Relaxed point defects in Cu2MgSiS4 (I-42m)

Each is one defect in a periodic cell, named by the atoms that it adds and removes. Nearby atoms may have rearranged, and its site needn't be the most stable one. Unless it was free, the lattice is the bulk crystal's, which may come from another functional.

Cu in place of one S atom (Cu13Mg6S23Si6, charge -4, atomic moments summing to 0.5 μB), relaxed in r2SCAN+rVV10:
48
Lattice="2.689 -8.067 -5.0871 2.689 8.067 -5.0871 8.067 -2.689 5.0871" pbc="T T T"
Mg 5.452 0.317 -9.464
Cu 5.326 -2.648 -7.665
Cu 6.362 0.972 -6.962
S 9.465 -1.556 -6.621
S 6.553 -4.177 -6.435
S 4.117 -1.213 -6.361
S 4.26 4.012 -6.445
Mg 7.946 2.236 -5.364
Si 5.374 -5.394 -5.142
Mg 7.983 -2.647 -5.142
Si 5.438 0.207 -5.128
Mg 2.735 2.625 -5.139
Si 5.378 5.216 -5.065
S 6.721 -6.548 -3.964
S 11.559 -0.926 -4.043
S 6.678 3.9 -3.967
S 4.21 -4.109 -3.895
S 9.564 -4.082 -3.858
S 6.537 -1.243 -3.768
S 4.254 6.454 -3.814
S 4.002 1.141 -3.687
S 9.379 1.4 -3.577
Cu 2.572 -5.386 -3.003
Cu 8.12 -5.296 -2.617
Cu 10.858 -2.579 -2.62
Cu 5.343 2.636 -2.585
Cu 8.115 5.054 -2.586
Cu 5.425 -2.742 -2.491
Cu 8.009 -0.046 -2.498
Cu 2.585 -0.094 -2.416
Cu 10.746 2.651 -2.306
Cu 5.96 -7.511 -2.035
S 9.305 -6.791 -1.374
S 9.256 -1.533 -1.255
S 6.843 -3.994 -1.232
S 3.894 -1.577 -1.245
S 1.377 1.417 -1.183
S 6.85 1.509 -1.232
S 9.437 4.009 -1.039
Si 7.514 -7.765 -0.311
Mg 10.729 -5.397 -0.073
Si 8.056 -2.773 0.012
Mg 5.417 -0.087 -0.041
Si 8.105 2.738 0.014
S 9.281 1.419 1.24
S 9.248 -3.99 1.314
S 6.837 -1.573 1.298
Cu 8.056 -0.037 2.543

Cu in place of one Mg atom (Cu13Mg5S24Si6, charge -1), relaxed in r2SCAN+rVV10:
48
Lattice="2.689 -8.067 -5.0871 2.689 8.067 -5.0871 8.067 -2.689 5.0871" pbc="T T T"
Cu 5.405 -2.675 -7.662
Cu 8.053 -0.036 -7.638
Cu 5.353 2.668 -7.642
S 6.559 -4.189 -6.377
S 4.168 -1.216 -6.372
S 9.546 -1.219 -6.369
S 6.601 1.215 -6.351
S 4.174 4.171 -6.372
Si 5.329 -5.423 -5.111
Mg 8.057 -2.706 -5.115
Si 5.376 0 -5.091
Si 10.798 -0.045 -5.073
Si 5.338 5.429 -5.07
Mg 8.065 2.692 -5.042
S 12.038 -1.276 -3.866
S 4.098 6.664 -3.869
S 6.578 -6.598 -3.815
S 4.158 -4.178 -3.809
S 9.542 -4.163 -3.817
S 6.587 -1.222 -3.809
S 4.157 1.208 -3.809
S 9.575 1.195 -3.807
S 6.567 4.197 -3.799
Cu 8.067 -5.393 -2.558
Cu 10.779 -2.671 -2.573
Cu 8.074 -0.002 -2.557
Cu 5.372 -2.704 -2.538
Cu 2.667 0.021 -2.526
Cu 5.377 2.69 -2.546
Cu 10.732 2.703 -2.518
Cu 8.086 5.353 -2.533
S 9.283 -6.868 -1.289
S 6.854 -3.915 -1.278
S 3.904 -1.469 -1.28
S 9.289 -1.484 -1.288
S 6.886 1.503 -1.299
S 1.404 1.404 -1.229
S 9.351 3.972 -1.227
Mg 10.754 -5.39 -0.006
Si 8.07 -2.689 -0.003
Mg 5.388 0.025 -0.02
Mg 10.757 0.017 -0.006
Si 8.113 2.737 -0.022
S 9.278 -3.905 1.273
S 6.851 -1.473 1.262
S 9.276 1.482 1.278
Cu 8.097 -0.022 2.55
Cu 8.062 -2.688 5.084

Cu in place of one Si atom (Cu13Mg6S24Si5, charge -3), relaxed in r2SCAN+rVV10:
48
Lattice="2.689 -8.067 -5.0871 2.689 8.067 -5.0871 8.067 -2.689 5.0871" pbc="T T T"
Mg 5.38 0.012 -9.917
Cu 5.304 -2.714 -7.666
S 4.094 -1.258 -6.494
S 6.65 1.256 -6.495
S 6.562 -4.128 -6.363
S 9.547 -1.196 -6.389
S 4.145 4.128 -6.342
Mg 2.749 -2.603 -5.156
Mg 7.986 2.608 -5.16
Si 5.369 -5.343 -5.095
Mg 7.974 -2.588 -5.054
Cu 5.376 -0.017 -5.107
Si 5.385 5.334 -5.081
Mg 2.767 2.597 -4.975
S 6.664 -6.604 -3.934
S 9.484 -4.156 -3.898
S 4.173 -4.121 -3.83
S 11.889 -1.154 -3.761
S 9.526 1.239 -3.803
S 6.62 4.145 -3.797
S 4.222 6.527 -3.758
S 6.651 -1.257 -3.692
S 4.116 1.235 -3.672
Cu 5.423 -8 -2.604
Cu 2.721 -5.362 -2.571
Cu 8.069 -5.384 -2.579
Cu 10.703 -2.747 -2.583
Cu 5.456 -2.724 -2.516
Cu 8.12 -0.07 -2.516
Cu 2.645 0.062 -2.478
Cu 5.335 2.708 -2.528
Cu 10.749 2.687 -2.509
S 6.929 1.53 -1.363
S 9.277 -6.835 -1.271
S 3.862 -1.543 -1.317
S 6.879 -3.963 -1.221
S 9.324 -1.506 -1.217
S 1.382 1.466 -1.177
S 9.339 3.962 -1.204
Mg 5.405 -0.001 -0.237
Si 8.038 -8.038 -0.004
Si 8.088 -2.711 0.016
Si 8.069 2.703 -0.012
S 6.821 -1.454 1.222
S 9.25 1.432 1.226
S 9.278 -3.907 1.325
Cu 5.404 -2.688 2.549
Cu 8.046 -0.013 2.547

Cu in place of one Si atom (Cu13Mg6S24Si5, charge -2, atomic moments summing to 0.9 μB), relaxed in r2SCAN+rVV10:
48
Lattice="2.689 -8.067 -5.0871 2.689 8.067 -5.0871 8.067 -2.689 5.0871" pbc="T T T"
Mg 5.382 0.011 -9.964
Cu 5.315 -2.709 -7.661
S 4.078 -1.269 -6.487
S 6.661 1.25 -6.488
S 6.569 -4.129 -6.369
S 9.546 -1.199 -6.387
S 4.151 4.123 -6.341
Mg 8.007 2.624 -5.157
Si 5.372 -5.351 -5.097
Mg 7.982 -2.587 -5.061
Cu 5.359 -0.012 -5.115
Si 5.382 5.333 -5.075
Mg 2.764 2.602 -4.981
S 6.659 -6.598 -3.92
S 9.489 -4.153 -3.885
S 4.18 -4.122 -3.832
S 11.91 -1.158 -3.765
S 9.531 1.235 -3.804
S 6.612 4.137 -3.797
S 4.214 6.539 -3.765
S 6.629 -1.218 -3.7
S 4.13 1.207 -3.67
Cu 5.429 -8.007 -2.604
Cu 2.734 -5.358 -2.567
Cu 8.07 -5.383 -2.574
Cu 10.707 -2.731 -2.582
Cu 5.455 -2.699 -2.526
Cu 8.113 -0.068 -2.514
Cu 2.65 0.056 -2.475
Cu 5.33 2.689 -2.52
Cu 10.755 2.68 -2.507
S 9.271 -6.844 -1.278
S 3.862 -1.54 -1.308
S 6.923 1.522 -1.345
S 6.876 -3.94 -1.247
S 9.32 -1.501 -1.225
S 1.395 1.473 -1.199
S 9.335 3.953 -1.217
Mg 5.4 -0.005 -0.197
Mg 10.786 -5.315 -0.06
Si 8.043 -8.045 -0.003
Si 8.079 -2.706 0.02
Si 8.074 2.708 -0.009
S 6.819 -1.459 1.232
S 9.254 1.439 1.238
S 9.273 -3.907 1.319
Cu 8.043 -0.011 2.543
Cu 5.396 -2.696 2.551

Mg in place of one S atom (Cu12Mg7S23Si6, charge +2), relaxed in r2SCAN+rVV10:
48
Lattice="2.689 -8.067 -5.0871 2.689 8.067 -5.0871 8.067 -2.689 5.0871" pbc="T T T"
Cu 5.328 -2.728 -7.595
Mg 7.047 1.688 -6.82
S 4.201 -1.208 -6.358
S 6.555 -4.207 -6.348
S 9.458 -1.246 -6.317
S 4.129 4.068 -6.31
Si 5.497 0.107 -5.202
Si 5.335 -5.416 -5.119
Mg 2.711 -2.654 -5.089
Si 10.731 0.001 -5.108
Si 5.37 5.34 -5.105
Mg 7.986 -2.742 -5.011
Mg 2.655 2.627 -4.965
S 11.899 -1.313 -3.869
S 4.073 6.52 -3.854
S 9.528 -4.185 -3.805
S 6.553 -1.209 -3.823
S 9.468 1.136 -3.827
S 4.179 1.153 -3.82
S 6.505 4.087 -3.813
S 6.535 -6.557 -3.704
S 4.186 -4.22 -3.711
Cu 5.675 -8.419 -2.913
Cu 2.321 -5.081 -2.925
Cu 2.69 -0.037 -2.579
Cu 7.936 5.433 -2.556
Cu 8.096 -5.369 -2.492
Cu 10.752 -2.765 -2.499
Cu 5.385 -2.655 -2.519
Cu 7.996 -0.042 -2.535
Cu 5.314 2.623 -2.53
Cu 10.804 2.55 -2.545
S 9.206 3.825 -1.368
S 9.282 -6.875 -1.268
S 6.853 -3.889 -1.258
S 3.866 -1.501 -1.278
S 9.315 -1.449 -1.306
S 1.461 1.437 -1.306
S 6.797 1.433 -1.275
Si 8.119 -2.638 -0.054
Mg 5.35 -0.028 0.021
Si 8.003 2.632 0.003
Mg 6.147 -4.607 0.96
S 9.229 -3.922 1.283
S 6.838 -1.521 1.28
S 9.237 1.466 1.294
Cu 8.042 -0.03 2.542
Mg 8.015 -2.748 4.969

Mg in place of one S atom (Cu12Mg7S23Si6, charge -2), loosely relaxed in r2SCAN+rVV10:
48
Lattice="2.689 -8.067 -5.0871 2.689 8.067 -5.0871 8.067 -2.689 5.0871" pbc="T T T"
S 6.626 -0.957 -8.736
Cu 5.334 -2.436 -7.538
Mg 5.69 0.574 -7.159
S 9.451 -1.17 -6.563
S 6.705 -4.015 -6.518
S 4.192 3.826 -6.528
S 4.075 -1.137 -6.129
Si 5.508 -5.247 -5.244
Mg 8.049 -2.569 -5.073
Mg 2.814 2.684 -4.884
Si 5.458 0.12 -4.687
Si 5.159 4.899 -4.714
S 6.778 -6.45 -4.037
S 4.364 -3.946 -4.006
S 11.971 -1.157 -3.953
S 9.378 1.195 -3.993
S 6.905 3.718 -3.978
S 9.637 -4.031 -3.853
S 6.585 -1.32 -3.532
S 4.037 1.094 -3.42
Cu 2.972 -5.141 -2.828
Cu 5.47 -7.604 -2.606
Cu 8.149 -5.248 -2.636
Cu 10.717 2.412 -2.561
Cu 5.492 2.645 -2.55
Cu 7.994 5.237 -2.622
Cu 10.857 -2.589 -2.494
Cu 8.169 -0.048 -2.474
Cu 2.562 -0.238 -2.258
Cu 5.287 -2.71 -2.239
S 9.227 -6.844 -1.357
S 9.319 3.825 -1.353
S 1.507 1.613 -1.346
S 6.906 -3.964 -1.247
S 6.922 1.422 -1.188
S 9.36 -1.464 -1.124
S 3.686 -1.727 -1.005
Mg 5.088 -5.781 -0.675
Si 7.952 -8.054 -0.118
Mg 5.309 -0.157 -0.141
Mg 10.634 -5.402 0.014
Si 8.064 -2.741 0.04
Si 8.118 2.709 0.01
S 6.827 -1.502 1.28
S 9.338 1.582 1.347
S 9.203 -3.979 1.377
Cu 8.044 0.044 2.459
Mg 8.036 -2.597 4.874

Mg in place of one S atom (Cu12Mg7S23Si6, charge -4), loosely relaxed in r2SCAN+rVV10:
48
Lattice="2.689 -8.067 -5.0871 2.689 8.067 -5.0871 8.067 -2.689 5.0871" pbc="T T T"
S 7.041 -1.224 -7.545
Cu 5.18 -2.609 -7.411
Mg 6.22 1.184 -7.106
S 4.268 3.887 -6.507
S 6.483 -4.259 -6.397
S 9.996 -1.02 -6.141
S 3.815 -1.48 -5.963
Mg 7.979 -2.344 -5.539
Si 5.357 -5.538 -5.149
Si 5.195 0.003 -5.108
Mg 2.721 2.703 -5.063
Mg 3.244 7.28 -4.656
S 9.446 -3.965 -4.06
S 6.692 -6.723 -3.996
S 6.567 -1.22 -3.85
S 6.589 4.258 -3.888
S 4.222 -4.404 -3.754
S 9.462 1.381 -3.811
S 4.028 1.202 -3.658
Cu 1.997 -5.159 -3.513
S 12.473 -1.993 -3.527
Cu 7.991 -5.215 -2.862
Cu 5.433 -2.791 -2.659
Cu 8.085 -0.026 -2.612
Cu 5.383 2.767 -2.64
Cu 10.741 -2.921 -2.422
Cu 2.58 -0.026 -2.435
Cu 10.719 2.558 -2.347
Cu 5.929 -7.476 -1.944
S 9.289 -6.551 -1.603
S 3.928 -1.594 -1.448
S 6.906 1.54 -1.365
S 6.917 -3.869 -1.31
S 9.336 -1.459 -1.3
S 1.294 1.328 -1.154
S 9.383 3.974 -1.211
Mg 5.414 -0.072 -0.277
Mg 5.308 -5.467 -0.249
Si 2.495 -2.605 -0.105
Si 8.057 2.798 -0.053
Si 8.087 -2.661 -0.024
Si 8.411 -7.604 0.103
Mg 10.491 -5.65 0.298
S 6.86 -1.39 1.196
S 9.302 1.585 1.253
S 9.141 -3.878 1.364
Cu 5.409 -2.636 2.549
Cu 8.106 0.042 2.561

Mg in place of one S atom (Cu12Mg7S23Si6, charge +1, atomic moments summing to 0.4 μB), relaxed in r2SCAN+rVV10:
48
Lattice="2.689 -8.067 -5.0871 2.689 8.067 -5.0871 8.067 -2.689 5.0871" pbc="T T T"
Cu 5.331 -2.677 -7.623
S 6.569 -4.166 -6.416
S 4.169 -1.203 -6.359
S 9.434 -1.209 -6.366
Mg 7.014 1.657 -6.421
S 4.156 4.035 -6.325
Si 5.357 -5.378 -5.169
Si 5.435 0.046 -5.078
Si 5.363 5.324 -5.095
Mg 7.982 -2.717 -5.046
Mg 2.683 2.626 -4.943
S 6.639 -6.542 -3.898
S 4.184 -4.136 -3.874
S 11.918 -1.252 -3.863
S 9.541 -4.152 -3.832
S 9.463 1.118 -3.819
S 6.506 4.069 -3.801
S 4.127 6.553 -3.842
S 6.537 -1.291 -3.745
S 4.096 1.103 -3.723
Cu 5.618 -8.209 -2.881
Cu 2.505 -5.147 -2.872
Cu 8.073 -5.355 -2.561
Cu 5.367 -2.759 -2.49
Cu 10.767 -2.725 -2.529
Cu 2.602 -0.088 -2.517
Cu 8.009 -0.091 -2.529
Cu 10.785 2.533 -2.516
Cu 5.303 2.592 -2.525
Cu 7.947 5.418 -2.544
S 9.239 -6.871 -1.313
S 3.855 -1.552 -1.293
S 9.335 -1.456 -1.277
S 6.851 1.449 -1.308
S 1.433 1.461 -1.312
S 9.246 3.859 -1.347
S 6.864 -3.928 -1.249
Mg 10.739 -5.354 -0.073
Si 8.113 -2.656 -0.055
Mg 5.361 -0.041 -0.087
Si 8.03 -8.068 -0.042
Si 8.024 2.655 -0.007
Mg 6.135 -4.639 0.947
S 6.818 -1.518 1.249
S 9.206 -3.958 1.274
S 9.241 1.479 1.289
Cu 8.018 -0.023 2.513
Mg 8.049 -2.71 5.042

Mg in place of one S atom (Cu12Mg7S23Si6, charge -1, atomic moments summing to 0.4 μB), loosely relaxed in r2SCAN+rVV10:
48
Lattice="2.689 -8.067 -5.0871 2.689 8.067 -5.0871 8.067 -2.689 5.0871" pbc="T T T"
Cu 5.362 -2.515 -7.575
Mg 5.786 0.423 -7.241
S 9.448 -1.2 -6.49
S 6.658 -4.04 -6.419
S 4.166 4.01 -6.386
S 4.206 -1.13 -6.152
Mg 7.636 2.22 -5.685
Si 5.433 -5.284 -5.19
Si 10.615 0.048 -5.142
Mg 8.06 -2.603 -5.012
Si 5.382 5.209 -5.014
Mg 2.717 2.633 -4.936
Si 5.561 0.19 -4.664
S 6.74 -6.468 -3.996
S 4.246 -4.018 -3.958
S 9.327 1.27 -3.962
S 6.709 3.907 -3.953
S 11.974 -1.127 -3.866
S 9.627 -4.061 -3.792
S 4.169 6.68 -3.84
S 6.615 -1.308 -3.525
S 4.048 1.165 -3.492
Cu 5.531 -7.799 -2.68
Cu 2.867 -5.214 -2.704
Cu 8.115 -5.265 -2.591
Cu 10.683 2.509 -2.555
Cu 7.984 5.29 -2.599
Cu 10.891 -2.63 -2.468
Cu 8.172 -0.021 -2.453
Cu 5.43 2.699 -2.495
Cu 5.369 -2.805 -2.373
Cu 2.534 -0.131 -2.389
S 9.212 -6.859 -1.343
S 1.458 1.567 -1.306
S 9.306 3.896 -1.312
S 6.833 -4.028 -1.193
S 3.835 -1.587 -1.229
S 9.325 -1.516 -1.168
S 6.923 1.487 -1.225
Mg 10.669 -5.37 -0.079
Mg 5.391 -0.067 -0.101
Si 8.03 -2.767 0.026
Si 8.11 2.737 0.025
S 9.223 -3.988 1.328
S 6.823 -1.507 1.276
S 9.317 1.547 1.333
Cu 8.028 0.029 2.481
Mg 8.065 -2.633 5.026

Mg in place of one S atom (Cu12Mg7S23Si6, charge -3, atomic moments summing to 0.4 μB), loosely relaxed in r2SCAN+rVV10:
48
Lattice="2.689 -8.067 -5.0871 2.689 8.067 -5.0871 8.067 -2.689 5.0871" pbc="T T T"
S 7.011 -1.297 -7.492
Cu 5.096 -2.663 -7.343
Mg 6.341 1.123 -7.132
S 4.202 3.94 -6.517
S 6.459 -4.249 -6.353
S 10.029 -1.084 -6.088
S 3.859 -1.425 -5.905
Mg 7.989 -2.385 -5.463
Si 5.33 -5.54 -5.136
Si 5.276 0.032 -5.054
Mg 2.704 2.7 -5.073
Mg 3.205 7.311 -4.693
S 6.785 -6.631 -3.996
S 9.486 -3.945 -4.036
S 9.39 1.391 -3.918
S 6.573 -1.233 -3.794
S 6.494 4.346 -3.845
S 4.213 -4.477 -3.664
S 4.058 1.236 -3.672
Cu 1.956 -5.163 -3.485
S 12.519 -1.994 -3.451
Cu 8.053 -5.14 -2.803
Cu 5.394 -2.797 -2.642
Cu 8.096 0.001 -2.607
Cu 5.36 2.795 -2.605
Cu 6.109 -8.065 -2.532
Cu 2.587 0.009 -2.477
Cu 10.757 -2.907 -2.379
Cu 10.669 2.58 -2.448
S 9.312 -6.547 -1.586
S 3.905 -1.569 -1.453
S 6.905 1.567 -1.376
S 6.882 -3.879 -1.298
S 9.32 -1.464 -1.306
S 1.295 1.323 -1.153
S 9.372 3.976 -1.237
Mg 5.435 -0.072 -0.301
Mg 5.208 -5.256 -0.098
Si 2.435 -2.549 -0.143
Si 8.062 2.809 -0.056
Si 8.08 -2.662 -0.023
Si 8.41 -7.588 0.094
Mg 10.529 -5.644 0.327
S 6.859 -1.386 1.191
S 9.3 1.587 1.246
S 9.145 -3.871 1.355
Cu 5.411 -2.619 2.53
Cu 8.107 0.038 2.551

Mg in place of one Cu atom (Cu11Mg7S24Si6, charge +1), loosely relaxed in r2SCAN+rVV10:
48
Lattice="2.689 -8.067 -5.0871 2.689 8.067 -5.0871 8.067 -2.689 5.0871" pbc="T T T"
Cu 5.389 -2.688 -7.64
Mg 5.384 2.681 -7.63
S 6.608 -4.157 -6.396
S 4.215 -1.176 -6.393
S 9.529 -1.219 -6.403
S 6.688 1.192 -6.269
S 4.089 4.194 -6.285
Si 5.403 -5.371 -5.135
Mg 8.066 -2.685 -5.087
Si 5.388 -0.019 -5.038
Mg 8.142 2.721 -4.965
Si 5.384 5.403 -5.046
S 4.19 -4.082 -3.894
S 11.944 -1.303 -3.894
S 6.575 -6.563 -3.814
S 9.534 -4.157 -3.806
S 6.594 -1.232 -3.771
S 4.176 1.201 -3.788
S 9.576 1.152 -3.778
S 6.571 4.17 -3.785
S 4.15 6.618 -3.808
Cu 5.388 -8.059 -2.578
Cu 8.065 -5.375 -2.553
Cu 2.685 -0.014 -2.551
Cu 5.383 -2.691 -2.495
Cu 10.742 -2.708 -2.514
Cu 8.066 -0.018 -2.523
Cu 5.388 2.67 -2.532
S 9.268 -6.865 -1.301
S 6.855 -3.917 -1.27
S 3.887 -1.487 -1.275
S 9.29 -1.481 -1.262
S 1.488 1.49 -1.313
S 6.85 1.458 -1.276
S 9.249 3.869 -1.319
Mg 10.729 -5.308 -0.106
Si 8.048 -8.076 -0.047
Si 8.063 -2.69 0.002
Mg 5.366 -0.001 0.012
Si 8.045 2.688 0
Mg 10.69 -0.021 0.105
S 9.279 -3.912 1.277
S 6.852 -1.481 1.277
S 9.249 1.509 1.314
Cu 8.057 -5.381 2.515
Cu 5.379 -2.688 2.526
Cu 8.059 -0.009 2.534
Mg 8.088 -2.748 4.967

Si in place of one S atom (Cu12Mg6S23Si7, charge -2), loosely relaxed in r2SCAN+rVV10:
48
Lattice="2.689 -8.067 -5.0871 2.689 8.067 -5.0871 8.067 -2.689 5.0871" pbc="T T T"
Mg 5.671 0.296 -9.35
Cu 5.314 -2.701 -7.627
Si 6.521 1.164 -6.747
S 6.604 -4.203 -6.428
S 9.569 -1.267 -6.431
S 4.122 4.199 -6.414
S 4.028 -1.329 -6.338
Si 5.381 0.022 -5.226
Si 5.405 -5.382 -5.121
Mg 8.013 -2.642 -5.142
Si 10.636 0.024 -5.114
Mg 2.749 2.666 -5.093
Si 5.416 5.274 -5.098
S 6.681 -6.603 -3.91
S 4.22 -4.118 -3.875
S 9.511 -4.143 -3.854
S 6.554 -1.221 -3.823
S 4.115 1.145 -3.786
S 9.476 1.313 -3.85
S 6.693 4.091 -3.84
S 11.779 -1.071 -3.739
S 4.297 6.401 -3.729
Cu 5.493 -8.068 -2.596
Cu 8.08 -5.372 -2.579
Cu 2.671 -5.243 -2.618
Cu 8.066 -0.003 -2.61
Cu 5.399 2.643 -2.618
Cu 5.404 -2.686 -2.532
Cu 10.739 -2.725 -2.538
Cu 2.637 -0.002 -2.484
Cu 10.634 2.768 -2.477
Cu 8.165 5.263 -2.491
S 9.233 -6.876 -1.295
S 6.891 -3.895 -1.301
S 3.895 -1.515 -1.284
S 9.27 -1.455 -1.279
S 6.928 1.523 -1.313
S 1.403 1.419 -1.149
S 9.424 4.037 -1.027
Mg 5.292 -5.467 -0.238
Mg 5.435 -0.011 -0.113
Mg 10.656 -5.436 0.048
Si 8.068 -2.68 -0.007
Si 8.117 2.735 0.008
S 9.234 -3.892 1.309
S 6.831 -1.486 1.263
S 9.257 1.421 1.278
Cu 8.061 -0.051 2.58

Si in place of one S atom (Cu12Mg6S23Si7, charge -1, atomic moments summing to 0.6 μB), relaxed in r2SCAN+rVV10:
48
Lattice="2.689 -8.067 -5.0871 2.689 8.067 -5.0871 8.067 -2.689 5.0871" pbc="T T T"
Mg 5.597 0.226 -9.563
Cu 5.31 -2.704 -7.609
Si 6.577 1.197 -6.692
S 6.611 -4.191 -6.432
S 9.488 -1.204 -6.409
S 4.195 4.105 -6.397
S 4.047 -1.31 -6.34
Si 5.366 0.011 -5.19
Si 5.403 -5.373 -5.146
Mg 8.02 -2.675 -5.107
Si 10.64 0.043 -5.103
Mg 2.712 2.669 -5.061
Si 5.439 5.278 -5.096
S 6.676 -6.576 -3.913
S 4.224 -4.113 -3.882
S 9.523 -4.145 -3.837
S 6.571 -1.21 -3.827
S 11.775 -1.134 -3.767
S 4.131 1.161 -3.791
S 9.505 1.291 -3.792
S 6.684 4.125 -3.798
S 4.239 6.405 -3.774
Cu 2.675 -5.3 -2.757
Cu 5.464 -8.083 -2.745
Cu 8.079 -5.362 -2.566
Cu 8.061 -0.014 -2.574
Cu 5.401 2.645 -2.606
Cu 5.415 -2.677 -2.541
Cu 10.719 -2.724 -2.5
Cu 2.655 -0.009 -2.507
Cu 10.715 2.709 -2.422
Cu 8.112 5.329 -2.433
S 9.231 -6.877 -1.294
S 6.886 -3.889 -1.294
S 3.898 -1.513 -1.288
S 6.922 1.525 -1.305
S 9.263 -1.458 -1.249
S 1.425 1.437 -1.202
S 9.414 4.022 -1.078
Mg 5.35 -5.419 -0.126
Mg 5.438 -0.011 -0.103
Mg 10.655 -5.413 0.031
Si 8.056 -2.683 0.017
Si 8.114 2.736 0.009
S 9.234 -3.901 1.322
S 6.817 -1.486 1.284
S 9.254 1.44 1.287
Cu 8.054 -0.039 2.566

Si in place of one Cu atom (Cu11Mg6S24Si7, charge +3), relaxed in r2SCAN+rVV10:
48
Lattice="2.689 -8.067 -5.0871 2.689 8.067 -5.0871 8.067 -2.689 5.0871" pbc="T T T"
Cu 5.381 -2.73 -7.63
S 4.184 -1.217 -6.403
S 6.552 1.275 -6.447
S 4.214 4.086 -6.43
S 6.53 -4.152 -6.289
S 9.573 -1.233 -6.346
Si 5.406 -5.494 -5.11
Mg 8.064 -2.689 -5.044
Si 5.255 -0.013 -5.036
S 6.607 -6.595 -3.769
S 9.598 -4.123 -3.811
S 6.552 -1.174 -3.83
S 9.517 1.175 -3.792
S 4.136 1.258 -3.779
S 6.6 4.11 -3.764
S 4.196 6.504 -3.796
S 4.08 -4.198 -3.741
S 12.045 -1.176 -3.744
Cu 5.405 -8.096 -2.572
Cu 8.119 -5.34 -2.576
Cu 2.656 0.003 -2.56
Si 2.689 -5.374 -2.549
Cu 5.366 -2.662 -2.525
Cu 10.781 -2.674 -2.506
Cu 8.007 -0.005 -2.522
Cu 5.328 2.714 -2.46
S 9.299 -6.857 -1.323
S 6.868 -3.892 -1.335
S 3.899 -1.452 -1.292
S 9.254 -1.481 -1.315
S 1.442 1.462 -1.285
S 6.85 1.506 -1.284
S 9.318 3.874 -1.297
Si 8.033 -7.972 -0.062
Mg 10.676 -5.294 -0.076
Mg 5.478 -5.305 0.04
Si 8.047 -2.678 -0.015
Mg 0.075 -0.112 -0.038
Mg 10.637 -0.056 0.048
Mg 5.417 0.015 0.002
Si 8.079 2.695 -0.008
Si 2.827 -2.674 0.051
S 9.256 -3.896 1.276
S 6.847 -1.484 1.276
S 9.277 1.492 1.291
Cu 8.07 -5.423 2.501
Cu 5.404 -2.713 2.535
Cu 8.077 -0.013 2.499

Si in place of one Cu atom (Cu11Mg6S24Si7, charge +2, atomic moments summing to 0.6 μB), loosely relaxed in r2SCAN+rVV10:
48
Lattice="2.689 -8.067 -5.0871 2.689 8.067 -5.0871 8.067 -2.689 5.0871" pbc="T T T"
Cu 5.384 -2.713 -7.636
Cu 8.015 -0.036 -7.644
S 4.3 4.035 -6.513
S 4.228 -1.175 -6.398
S 9.523 -1.238 -6.394
S 6.567 -4.147 -6.331
S 6.68 1.169 -6.199
Si 5.369 -5.399 -5.116
Mg 8.072 -2.697 -5.047
Si 5.354 -0.042 -4.98
S 4.107 -4.006 -3.888
S 4.155 6.519 -3.863
S 6.52 -6.556 -3.76
S 9.591 -4.152 -3.8
S 11.931 -1.161 -3.824
S 4.155 1.221 -3.766
S 9.527 1.17 -3.766
S 6.572 4.146 -3.762
S 6.574 -1.257 -3.744
Si 2.839 -5.456 -2.684
Cu 8.078 -5.351 -2.583
Cu 5.356 -2.712 -2.48
Cu 10.769 -2.675 -2.514
Cu 2.656 0.011 -2.533
Cu 8.028 -0.015 -2.503
Cu 5.35 2.69 -2.486
S 9.257 -6.865 -1.329
S 6.858 -3.918 -1.279
S 9.267 -1.488 -1.282
S 3.907 -1.446 -1.283
S 1.439 1.491 -1.28
S 6.842 1.481 -1.267
S 9.312 3.86 -1.308
Mg 10.647 -5.235 -0.165
Si 7.982 -8.003 -0.076
Si 2.791 -2.689 0.003
Si 8.041 -2.673 0.006
Mg 5.359 0.047 0.043
Mg 10.725 -0.049 0.013
Si 8.08 2.679 -0.007
Mg 5.465 -5.315 0.127
S 9.257 -3.887 1.291
S 6.835 -1.465 1.28
S 9.303 1.473 1.268
Cu 8.108 -5.439 2.525
Cu 5.401 -2.71 2.54
Cu 8.074 0.007 2.508
Mg 8.077 -2.731 5.045
